Relaxed structures from a DFT study of Mn at the coincidence interface of Rh(111) with Ti-terminated TiN(111)

They can include metastable forms and reference structures, such as a clean host or a free molecule. Learned potentials proposed many of the starting structures, and made any amorphous part.

A periodic cell (MnN39Rh95Ti52, net moment 2.5 μB), relaxed in r2SCAN with the first 42 atoms held:
187
Lattice="10.7495 0 0 -5.3747 9.3093 0 5.3747 -3.1031 22.6404" pbc="T T T"
N -0.007 6.211 18.443
N 8.236 -2.382 18.465
N 11.131 -1.672 18.489
N 14.062 -0.972 18.465
N 6.213 -0.243 18.474
N 9.096 0.505 18.489
N 11.999 1.18 18.489
N 4.157 1.887 18.52
N 7.029 2.67 18.52
N 9.928 3.368 18.465
N 2.043 4.051 18.474
N 4.915 4.766 18.52
N 7.847 5.515 18.474
Ti 10.742 0.004 19.644
Ti 12.8 -2.107 19.669
Ti 4.987 -1.451 19.657
Ti 7.885 -0.723 19.669
Ti 2.906 0.68 19.663
Ti 5.868 1.402 19.665
Ti 8.7 2.19 19.663
Ti 11.541 2.843 19.669
Ti 3.639 3.527 19.665
Ti 6.594 4.395 19.665
Ti 9.505 5.058 19.657
Ti 1.61 5.716 19.657
Ti 4.495 6.453 19.663
Rh 3.951 -0.752 21.787
Rh 6.628 -0.761 21.791
Rh 9.431 -0.79 21.755
Rh 12.085 -0.733 21.755
Rh 8.003 1.464 21.804
Rh 10.709 1.537 21.755
Rh 2.626 1.647 21.804
Rh 9.418 3.81 21.787
Rh 1.387 3.95 21.791
Rh 8.087 6.134 21.791
Rh -0.007 6.211 21.763
Rh 5.473 6.212 21.804
Rh 2.733 6.264 21.787
Rh 5.28 1.582 21.918
Rh 6.732 3.795 21.918
Rh 4.089 3.946 21.918
Rh -0.025 1.543 1.425
Rh 8.062 1.534 1.409
Rh 2.664 1.56 1.409
Rh 5.388 1.555 1.404
Rh -1.388 3.879 1.448
Rh 1.3 3.86 1.439
Rh 4.016 3.866 1.406
Rh 6.704 3.899 1.406
Rh 2.707 6.176 1.446
Rh 5.383 6.224 1.41
Rh -2.693 6.255 1.436
Rh 1.379 8.512 1.437
Rh 4.049 8.52 1.422
Rh -4.033 8.563 1.421
Rh -1.332 8.575 1.447
Rh -0.003 6.21 1.48
Rh 1.332 0.789 3.605
Rh 4.033 0.791 3.614
Rh 6.724 0.781 3.598
Rh 9.398 0.771 3.614
Rh -0.021 3.099 3.62
Rh 2.683 3.102 3.615
Rh 5.37 3.104 3.608
Rh 8.043 3.101 3.615
Rh -1.36 5.43 3.616
Rh 1.342 5.424 3.628
Rh 4.038 5.423 3.615
Rh 6.713 5.437 3.612
Rh 2.697 7.75 3.621
Rh -2.687 7.779 3.618
Rh 0.004 7.77 3.626
Rh 5.38 7.761 3.615
Rh 2.689 0.001 5.807
Rh 5.381 0.005 5.808
Rh 8.068 0.009 5.802
Rh 10.748 0.004 5.809
Rh 1.335 2.312 5.804
Rh 4.03 2.314 5.811
Rh 6.717 2.332 5.803
Rh 9.399 2.331 5.81
Rh 2.68 4.637 5.802
Rh -0.015 4.652 5.791
Rh 5.364 4.655 5.806
Rh 8.047 4.669 5.797
Rh -1.349 6.997 5.792
Rh 1.347 6.985 5.796
Rh 4.029 6.982 5.808
Rh 6.709 6.996 5.806
Rh 0.002 6.209 7.938
Mn 4.062 -0.76 7.991
Rh 6.763 -0.769 7.971
Rh 9.411 -0.788 8.013
Rh 12.091 -0.761 8.006
Rh 2.704 1.545 8.009
Rh 5.394 1.567 7.994
Rh 8.049 1.571 8.008
Rh 10.731 1.552 8.012
Rh 1.325 3.841 7.972
Rh 4.026 3.849 7.997
Rh 6.695 3.895 7.997
Rh 9.364 3.908 7.978
Rh 2.684 6.164 7.98
Rh 5.361 6.194 8.01
Rh 8.032 6.237 7.969
Rh 1.289 5.371 10.141
Rh -1.355 5.531 10.141
Rh 0.096 7.738 10.149
Rh -0.099 3.107 10.248
Rh -2.62 7.851 10.246
Rh 9.41 0.741 10.299
Rh 1.325 0.791 10.298
Rh 4.119 0.766 10.282
Rh 6.786 0.761 10.268
Rh 2.639 3.055 10.271
Rh 5.377 3.108 10.301
Rh 8.033 3.185 10.262
Rh 3.99 5.37 10.259
Rh 6.706 5.507 10.271
Rh 2.75 7.67 10.257
Rh 5.412 7.778 10.307
Ti 4.858 -1.387 12.392
Ti 7.825 -0.671 12.394
Ti 10.736 0.004 12.413
Ti 2.847 0.732 12.396
Ti 5.75 1.462 12.406
Ti 8.681 2.116 12.385
Ti 0.862 2.867 12.394
Ti 3.75 3.606 12.4
Ti 6.603 4.263 12.402
Ti 9.508 4.927 12.392
Ti 1.715 5.792 12.393
Ti 4.564 6.475 12.39
Ti 7.403 7.134 12.388
N 0.44 4.553 13.535
N -1.676 6.65 13.537
N 1.198 7.432 13.536
N 9.482 -1.17 13.567
N 12.385 -0.493 13.568
N 4.52 0.256 13.586
N 7.42 0.981 13.593
N 10.351 1.683 13.567
N 2.497 2.394 13.593
N 5.365 3.109 13.616
N 8.259 3.803 13.583
N 3.314 5.269 13.582
N 6.181 5.953 13.591
Ti -0.012 6.212 14.742
Ti 11.143 -1.671 14.789
Ti 3.288 -0.961 14.773
Ti 6.185 -0.226 14.772
Ti 9.087 0.497 14.789
Ti 11.99 1.192 14.791
Ti 4.131 1.91 14.787
Ti 7.022 2.64 14.787
Ti 9.925 3.344 14.772
Ti 2.067 4.067 14.77
Ti 4.943 4.777 14.785
Ti 7.841 5.486 14.772
Ti 2.882 6.941 14.775
N 12.801 -2.152 16.024
N 4.949 -1.43 16.013
N 7.842 -0.701 16.024
N 10.74 0.005 16.028
N 2.89 0.711 16.034
N 5.782 1.44 16.045
N 8.681 2.163 16.034
N 11.579 2.869 16.024
N 3.713 3.583 16.045
N 6.603 4.303 16.045
N 9.504 5.017 16.012
N 1.643 5.738 16.012
N 4.528 6.452 16.034
Ti 6.601 -1.899 17.272
Ti 9.491 -1.181 17.266
Ti 12.394 -0.486 17.267
Ti 4.546 0.236 17.286
Ti 7.445 0.97 17.284
Ti 10.339 1.682 17.267
Ti 2.476 2.378 17.284
Ti 5.368 3.108 17.315
Ti 8.264 3.835 17.285
Ti 0.414 4.543 17.272
Ti 3.29 5.254 17.286
Ti 6.18 5.976 17.283
Ti 9.086 6.68 17.272

A periodic cell (MnN39Rh95Ti52, net moment 2.7 μB), relaxed in r2SCAN with the first 42 atoms held:
187
Lattice="10.7495 0 0 -5.3747 9.3093 0 5.3747 -3.1031 22.6404" pbc="T T T"
N -0.007 6.211 18.443
N 8.236 -2.382 18.465
N 11.131 -1.672 18.489
N 14.062 -0.972 18.465
N 6.213 -0.243 18.474
N 9.096 0.505 18.489
N 11.999 1.18 18.489
N 4.157 1.887 18.52
N 7.029 2.67 18.52
N 9.928 3.368 18.465
N 2.043 4.051 18.474
N 4.915 4.766 18.52
N 7.847 5.515 18.474
Ti 10.742 0.004 19.644
Ti 12.8 -2.107 19.669
Ti 4.987 -1.451 19.657
Ti 7.885 -0.723 19.669
Ti 2.906 0.68 19.663
Ti 5.868 1.402 19.665
Ti 8.7 2.19 19.663
Ti 11.541 2.843 19.669
Ti 3.639 3.527 19.665
Ti 6.594 4.395 19.665
Ti 9.505 5.058 19.657
Ti 1.61 5.716 19.657
Ti 4.495 6.453 19.663
Rh 3.951 -0.752 21.787
Rh 6.628 -0.761 21.791
Rh 9.431 -0.79 21.755
Rh 12.085 -0.733 21.755
Rh 8.003 1.464 21.804
Rh 10.709 1.537 21.755
Rh 2.626 1.647 21.804
Rh 9.418 3.81 21.787
Rh 1.387 3.95 21.791
Rh 8.087 6.134 21.791
Rh -0.007 6.211 21.763
Rh 5.473 6.212 21.804
Rh 2.733 6.264 21.787
Rh 5.28 1.582 21.918
Rh 6.732 3.795 21.918
Rh 4.089 3.946 21.918
Rh -0.029 1.544 1.42
Rh 8.064 1.537 1.406
Rh 2.662 1.559 1.412
Rh 5.39 1.554 1.408
Rh -1.39 3.877 1.445
Rh 1.297 3.861 1.439
Rh 4.016 3.868 1.409
Rh 6.706 3.901 1.405
Rh 2.706 6.178 1.444
Rh 5.384 6.226 1.408
Rh -2.692 6.256 1.438
Rh 1.379 8.514 1.437
Rh 4.048 8.522 1.425
Rh -4.035 8.563 1.421
Rh -1.333 8.574 1.445
Rh -0.005 6.21 1.481
Rh 1.34 0.789 3.604
Rh 4.03 0.793 3.614
Rh 6.711 0.78 3.601
Rh 9.397 0.77 3.611
Rh -0.022 3.098 3.62
Rh 2.68 3.104 3.613
Rh 5.37 3.105 3.606
Rh 8.043 3.101 3.614
Rh -1.36 5.437 3.625
Rh 1.343 5.424 3.627
Rh 4.038 5.417 3.602
Rh 6.712 5.438 3.613
Rh -2.692 7.778 3.62
Rh 0.005 7.768 3.627
Rh 2.699 7.75 3.619
Rh 5.377 7.762 3.614
Rh 2.681 0.006 5.804
Rh 5.389 0.011 5.798
Rh 8.073 0.005 5.801
Rh 10.738 0.002 5.812
Rh 1.334 2.311 5.803
Rh 4.029 2.322 5.808
Rh 6.716 2.333 5.801
Rh 9.398 2.326 5.808
Rh -0.011 4.649 5.793
Rh 2.685 4.641 5.797
Rh 5.358 4.658 5.802
Rh 8.041 4.667 5.8
Rh -1.351 6.997 5.794
Rh 1.357 6.984 5.797
Rh 4.028 6.985 5.809
Rh 6.696 6.998 5.809
Rh 0 6.208 7.938
Rh 4.069 -0.751 7.979
Rh 6.76 -0.77 7.97
Mn 9.416 -0.786 8.035
Rh 12.098 -0.761 8.012
Rh 2.698 1.544 8.006
Rh 5.398 1.562 7.995
Rh 8.051 1.58 8.006
Rh 10.727 1.56 8.008
Rh 1.327 3.843 7.973
Rh 4.025 3.856 7.995
Rh 6.693 3.893 7.996
Rh 9.364 3.902 7.978
Rh 2.681 6.157 7.978
Rh 5.361 6.188 8.007
Rh 8.034 6.242 7.971
Rh 1.281 5.366 10.146
Rh -1.362 5.515 10.134
Rh 0.088 7.728 10.143
Rh 6.794 0.75 10.264
Rh 9.397 0.745 10.305
Rh 1.297 0.788 10.297
Rh 4.113 0.761 10.264
Rh 2.633 3.047 10.264
Rh -0.107 3.104 10.254
Rh 5.374 3.104 10.29
Rh 8.029 3.178 10.268
Rh 3.989 5.375 10.262
Rh 6.707 5.502 10.27
Rh 2.737 7.663 10.269
Rh -2.635 7.846 10.253
Rh 5.422 7.769 10.325
Ti 4.867 -1.391 12.391
Ti 7.829 -0.667 12.399
Ti 10.74 0 12.418
Ti 2.85 0.733 12.383
Ti 5.749 1.46 12.398
Ti 8.687 2.114 12.388
Ti 0.864 2.867 12.394
Ti 3.75 3.603 12.397
Ti 6.604 4.262 12.4
Ti 9.512 4.927 12.392
Ti 1.713 5.793 12.399
Ti 4.56 6.472 12.4
Ti 7.407 7.13 12.398
N 0.442 4.552 13.537
N -1.672 6.65 13.536
N 1.201 7.434 13.539
N 9.484 -1.171 13.572
N 12.388 -0.495 13.568
N 4.521 0.254 13.582
N 7.422 0.982 13.592
N 10.354 1.681 13.568
N 2.498 2.392 13.591
N 5.366 3.107 13.612
N 8.261 3.803 13.582
N 3.313 5.267 13.584
N 6.179 5.95 13.592
Ti -0.012 6.212 14.743
Ti 11.144 -1.673 14.792
Ti 3.289 -0.96 14.772
Ti 6.186 -0.226 14.772
Ti 9.088 0.496 14.791
Ti 11.993 1.191 14.79
Ti 4.132 1.908 14.783
Ti 7.022 2.639 14.785
Ti 9.928 3.344 14.773
Ti 2.069 4.066 14.77
Ti 4.944 4.775 14.786
Ti 7.842 5.484 14.772
Ti 2.881 6.941 14.775
N 12.802 -2.153 16.024
N 4.95 -1.43 16.014
N 7.842 -0.701 16.025
N 10.742 0.005 16.029
N 2.891 0.711 16.033
N 5.782 1.44 16.044
N 8.681 2.163 16.033
N 11.58 2.868 16.024
N 3.714 3.581 16.044
N 6.603 4.302 16.045
N 9.504 5.016 16.013
N 1.643 5.737 16.013
N 4.528 6.45 16.034
Ti 6.601 -1.899 17.273
Ti 9.491 -1.181 17.267
Ti 12.395 -0.486 17.267
Ti 4.547 0.236 17.285
Ti 7.445 0.97 17.284
Ti 10.34 1.682 17.267
Ti 2.476 2.378 17.283
Ti 5.368 3.108 17.314
Ti 8.265 3.834 17.285
Ti 0.415 4.542 17.273
Ti 3.29 5.253 17.287
Ti 6.181 5.975 17.284
Ti 9.086 6.679 17.272

A periodic cell (MnN39Rh95Ti52, net moment 3 μB), relaxed in r2SCAN with the first 42 atoms held:
187
Lattice="10.7495 0 0 -5.3747 9.3093 0 5.3747 -3.1031 22.6404" pbc="T T T"
N -0.007 6.211 18.443
N 8.236 -2.382 18.465
N 11.131 -1.672 18.489
N 14.062 -0.972 18.465
N 6.213 -0.243 18.474
N 9.096 0.505 18.489
N 11.999 1.18 18.489
N 4.157 1.887 18.52
N 7.029 2.67 18.52
N 9.928 3.368 18.465
N 2.043 4.051 18.474
N 4.915 4.766 18.52
N 7.847 5.515 18.474
Ti 10.742 0.004 19.644
Ti 12.8 -2.107 19.669
Ti 4.987 -1.451 19.657
Ti 7.885 -0.723 19.669
Ti 2.906 0.68 19.663
Ti 5.868 1.402 19.665
Ti 8.7 2.19 19.663
Ti 11.541 2.843 19.669
Ti 3.639 3.527 19.665
Ti 6.594 4.395 19.665
Ti 9.505 5.058 19.657
Ti 1.61 5.716 19.657
Ti 4.495 6.453 19.663
Rh 3.951 -0.752 21.787
Rh 6.628 -0.761 21.791
Rh 9.431 -0.79 21.755
Rh 12.085 -0.733 21.755
Rh 8.003 1.464 21.804
Rh 10.709 1.537 21.755
Rh 2.626 1.647 21.804
Rh 9.418 3.81 21.787
Rh 1.387 3.95 21.791
Rh 8.087 6.134 21.791
Rh -0.007 6.211 21.763
Rh 5.473 6.212 21.804
Rh 2.733 6.264 21.787
Rh 5.28 1.582 21.918
Rh 6.732 3.795 21.918
Rh 4.089 3.946 21.918
Rh 8.063 1.544 1.407
Rh -0.03 1.552 1.42
Rh 2.661 1.569 1.409
Rh 5.388 1.563 1.405
Rh -1.392 3.884 1.446
Rh 1.297 3.869 1.438
Rh 4.015 3.875 1.405
Rh 6.703 3.908 1.405
Rh 2.706 6.186 1.446
Rh 5.382 6.233 1.41
Rh -2.694 6.263 1.437
Rh 1.378 8.522 1.438
Rh 4.047 8.531 1.422
Rh -4.036 8.572 1.421
Rh -1.334 8.583 1.443
Rh -0.006 6.218 1.48
Rh 1.333 0.799 3.609
Rh 4.028 0.806 3.612
Rh 6.715 0.791 3.608
Rh 9.395 0.785 3.611
Rh -0.024 3.114 3.616
Rh 2.679 3.118 3.609
Rh 5.366 3.12 3.604
Rh 8.041 3.118 3.61
Rh 1.341 5.437 3.625
Rh 4.035 5.437 3.614
Rh -1.362 5.451 3.623
Rh 6.708 5.452 3.611
Rh -2.694 7.793 3.615
Rh 0.003 7.782 3.621
Rh 2.696 7.763 3.619
Rh 5.376 7.775 3.614
Rh 2.682 0.024 5.8
Rh 5.384 0.029 5.793
Rh 8.071 0.027 5.802
Rh 10.743 0.022 5.812
Rh 1.323 2.34 5.79
Rh 4.026 2.339 5.802
Rh 6.72 2.357 5.791
Rh 9.394 2.352 5.805
Rh -0.018 4.669 5.791
Rh 2.678 4.655 5.8
Rh 5.359 4.672 5.806
Rh 8.039 4.684 5.797
Rh -1.356 7.005 5.777
Rh 1.347 7 5.792
Rh 4.026 6.999 5.807
Rh 6.701 7.014 5.806
Rh -0.012 6.232 7.936
Rh 9.408 -0.767 8.014
Rh 4.062 -0.746 7.957
Rh 6.752 -0.744 7.969
Rh 12.097 -0.736 8.018
Rh 2.683 1.571 7.998
Rh 5.392 1.581 7.995
Rh 8.047 1.6 8.007
Rh 10.721 1.578 8.01
Rh 1.316 3.868 7.972
Rh 4.02 3.87 7.998
Rh 6.689 3.915 7.994
Rh 9.356 3.932 7.986
Rh 2.679 6.184 7.98
Rh 5.355 6.213 8.011
Rh 8.03 6.263 7.973
Mn 4.113 0.826 10.08
Rh 1.271 5.405 10.141
Rh 0.087 7.779 10.138
Rh -1.372 5.579 10.158
Rh 2.737 7.698 10.249
Rh 2.749 -1.376 10.265
Rh 1.295 0.834 10.302
Rh 6.785 0.781 10.272
Rh 9.404 0.77 10.31
Rh -0.11 3.137 10.253
Rh 2.627 3.073 10.274
Rh 5.363 3.124 10.292
Rh 8.021 3.214 10.27
Rh 3.974 5.388 10.263
Rh 6.692 5.535 10.279
Rh 5.41 7.81 10.305
Ti 4.87 -1.414 12.392
Ti 7.83 -0.677 12.398
Ti 10.734 -0.003 12.418
Ti 2.824 0.721 12.422
Ti 5.766 1.46 12.413
Ti 8.686 2.117 12.388
Ti 0.86 2.859 12.397
Ti 3.756 3.593 12.398
Ti 6.61 4.262 12.405
Ti 9.515 4.919 12.391
Ti 1.725 5.781 12.397
Ti 4.572 6.47 12.39
Ti 7.414 7.124 12.397
N 0.446 4.548 13.54
N -1.67 6.642 13.544
N 1.208 7.422 13.54
N 9.484 -1.176 13.571
N 12.387 -0.498 13.571
N 4.523 0.246 13.562
N 7.423 0.979 13.597
N 10.351 1.678 13.572
N 2.499 2.39 13.594
N 5.37 3.105 13.618
N 8.263 3.801 13.588
N 3.32 5.262 13.587
N 6.184 5.949 13.596
Ti -0.007 6.204 14.746
Ti 11.147 -1.671 14.791
Ti 3.296 -0.96 14.774
Ti 6.179 -0.23 14.763
Ti 9.089 0.494 14.793
Ti 11.992 1.188 14.794
Ti 4.135 1.902 14.785
Ti 7.026 2.638 14.79
Ti 9.927 3.342 14.777
Ti 2.072 4.057 14.772
Ti 4.948 4.774 14.786
Ti 7.846 5.482 14.776
Ti 2.887 6.938 14.778
N 12.804 -2.153 16.025
N 4.952 -1.433 16.013
N 7.842 -0.703 16.023
N 10.741 0.003 16.032
N 2.892 0.708 16.034
N 5.783 1.437 16.044
N 8.683 2.16 16.036
N 11.581 2.867 16.026
N 3.716 3.579 16.045
N 6.605 4.3 16.047
N 9.506 5.015 16.015
N 1.646 5.734 16.013
N 4.53 6.449 16.034
Ti 6.603 -1.899 17.273
Ti 9.492 -1.183 17.269
Ti 12.396 -0.488 17.268
Ti 4.548 0.235 17.287
Ti 7.445 0.968 17.283
Ti 10.34 1.681 17.267
Ti 2.478 2.377 17.284
Ti 5.368 3.107 17.315
Ti 8.265 3.834 17.287
Ti 0.415 4.542 17.273
Ti 3.29 5.252 17.287
Ti 6.181 5.975 17.285
Ti 9.087 6.678 17.273

A slab (MnN39Rh95Ti52, net moment 7.9 μB), relaxed in r2SCAN with the first 42 atoms held:
187
Lattice="10.7495 0 0 -5.3747 9.3093 0 0 0 33.36" pbc="T T F"
N -0.822 3.368 12.535
N 2.042 4.051 12.544
N -2.903 5.515 12.544
N -0.008 6.21 12.513
N 2.861 6.926 12.535
N -2.062 8.337 12.535
N 0.837 9.066 12.544
N 9.095 0.505 12.559
N 1.25 1.18 12.559
N 4.157 1.887 12.59
N 7.029 2.67 12.59
N 4.915 4.766 12.59
N 5.756 7.637 12.559
Ti 10.742 0.004 13.714
Ti 2.906 0.68 13.732
Ti 5.868 1.401 13.734
Ti 8.7 2.19 13.732
Ti 0.792 2.842 13.739
Ti 3.639 3.526 13.734
Ti 6.594 4.394 13.734
Ti -1.244 5.057 13.727
Ti 1.609 5.716 13.727
Ti 4.495 6.453 13.732
Ti -3.324 7.202 13.739
Ti -0.388 7.858 13.727
Ti 2.509 8.586 13.739
Rh -0.04 1.537 15.825
Rh -0.008 6.21 15.833
Rh 4.056 8.519 15.825
Rh -4.039 8.576 15.825
Rh 8.003 1.464 15.874
Rh 2.625 1.646 15.874
Rh -1.332 3.81 15.857
Rh 1.386 3.95 15.861
Rh -2.662 6.133 15.861
Rh 5.472 6.212 15.874
Rh 2.733 6.264 15.857
Rh 1.253 8.548 15.861
Rh -1.425 8.557 15.857
Rh 5.28 1.582 15.988
Rh 6.731 3.795 15.988
Rh 4.089 3.945 15.988
Ti 10.741 0.005 6.5
Ti 2.886 0.721 6.504
Ti 5.779 1.438 6.508
Ti 8.673 2.152 6.504
Ti 0.819 2.868 6.503
Ti 3.713 3.585 6.508
Ti 6.606 4.3 6.508
Ti -1.249 5.016 6.503
Ti 1.647 5.734 6.503
Ti 4.54 6.449 6.504
Ti -3.317 7.165 6.503
Ti -0.423 7.883 6.503
Ti 2.472 8.599 6.503
N 4.54 0.244 7.633
N 7.434 0.962 7.633
N -0.42 1.676 7.63
N 2.475 2.39 7.633
N 5.367 3.107 7.636
N 8.26 3.824 7.633
N 0.407 4.538 7.63
N 3.3 5.255 7.633
N 6.191 5.971 7.633
N -1.664 6.688 7.629
N 1.233 7.406 7.63
N 4.125 8.121 7.63
N -3.729 8.835 7.63
Ti 9.088 0.485 8.842
Ti 1.235 1.196 8.842
Ti -0.837 3.348 8.843
Ti 2.059 4.058 8.843
Ti -2.905 5.497 8.843
Ti -0.008 6.211 8.838
Ti 2.886 6.925 8.843
Ti 5.778 7.642 8.842
Ti -2.073 8.36 8.843
Ti 0.823 9.077 8.843
Ti 4.13 1.913 8.851
Ti 7.02 2.633 8.851
Ti 4.951 4.776 8.851
N 10.742 0.004 10.096
N 2.889 0.716 10.098
N 5.783 1.44 10.106
N 8.677 2.158 10.098
N 0.825 2.866 10.093
N 3.715 3.581 10.106
N 6.603 4.301 10.106
N -1.249 5.017 10.089
N 1.646 5.733 10.089
N 4.534 6.449 10.098
N -3.321 7.162 10.093
N -0.421 7.882 10.089
N 2.472 8.604 10.093
Ti -0.411 1.68 11.343
Ti 4.117 8.126 11.343
Ti -3.729 8.825 11.343
Ti 4.551 0.238 11.361
Ti 7.446 0.971 11.36
Ti 2.477 2.375 11.359
Ti 5.367 3.107 11.387
Ti 8.26 3.836 11.36
Ti 0.413 4.54 11.352
Ti 3.289 5.249 11.361
Ti 6.177 5.977 11.36
Ti -1.665 6.681 11.351
Ti 1.229 7.411 11.352
Rh 1.328 0.797 18.111
Rh 9.391 0.766 18.112
Rh 0.009 3.123 18.119
Rh 2.68 3.155 18.147
Rh -1.328 5.419 18.137
Rh 6.752 5.412 18.146
Rh 1.34 5.462 18.137
Rh -2.688 7.74 18.116
Rh -0.032 7.75 18.137
Rh 2.659 7.768 18.116
Rh 5.386 7.762 18.118
Rh 3.981 0.773 18.157
Rh 6.676 0.757 18.151
Rh 5.369 3.112 18.193
Rh 8.083 3.076 18.154
Rh 4.039 5.474 18.152
Rh 2.669 0.002 20.314
Rh 5.349 0.004 20.331
Rh 8.049 0.009 20.311
Rh 10.743 0.003 20.31
Rh -1.338 2.32 20.321
Rh 1.341 2.333 20.319
Rh 4.017 2.335 20.339
Rh 6.712 2.322 20.34
Rh 8.066 4.644 20.333
Rh 0.004 4.656 20.324
Rh 2.69 4.677 20.332
Rh 5.377 4.66 20.335
Rh -1.359 6.979 20.324
Rh 1.335 6.997 20.323
Rh 4.03 7.003 20.321
Rh 6.71 6.984 20.319
Rh -0.002 1.544 22.528
Rh 2.679 1.552 22.529
Rh 5.369 1.554 22.534
Rh 8.063 1.553 22.529
Rh -1.344 3.881 22.525
Rh 1.341 3.883 22.524
Rh 4.027 3.887 22.532
Rh 6.717 3.884 22.533
Rh -2.699 6.215 22.526
Rh -0.004 6.212 22.52
Rh 2.692 6.22 22.527
Rh 5.371 6.217 22.528
Rh -4.038 8.537 22.525
Rh -1.353 8.536 22.525
Rh 1.34 8.538 22.523
Rh 4.028 8.541 22.525
Rh 1.335 0.772 24.712
Rh 4.023 0.779 24.703
Rh 6.713 0.779 24.702
Rh 9.403 0.774 24.711
Rh -0.004 3.105 24.706
Rh 2.679 3.108 24.705
Rh 5.369 3.108 24.704
Rh 8.059 3.108 24.705
Rh -1.351 5.435 24.704
Rh 1.34 5.438 24.704
Rh 4.029 5.442 24.707
Rh 6.708 5.441 24.708
Rh -2.703 7.762 24.707
Rh -0.008 7.76 24.702
Rh 2.688 7.766 24.707
Mn 5.368 7.763 24.723
Rh 2.68 -0.001 26.857
Rh 5.372 0.003 26.855
Rh 8.065 0.003 26.857
Rh -1.347 2.332 26.859
Rh 1.345 2.331 26.86
Rh 4.029 2.33 26.857
Rh 6.717 2.332 26.857
Rh -0.001 4.659 26.854
Rh 2.686 4.658 26.857
Rh 5.372 4.665 26.856
Rh 8.059 4.657 26.857
Rh -1.345 6.987 26.855
Rh 1.34 6.989 26.855
Rh 4.034 6.99 26.852
Rh 6.71 6.988 26.854
Rh 5.372 9.307 26.854
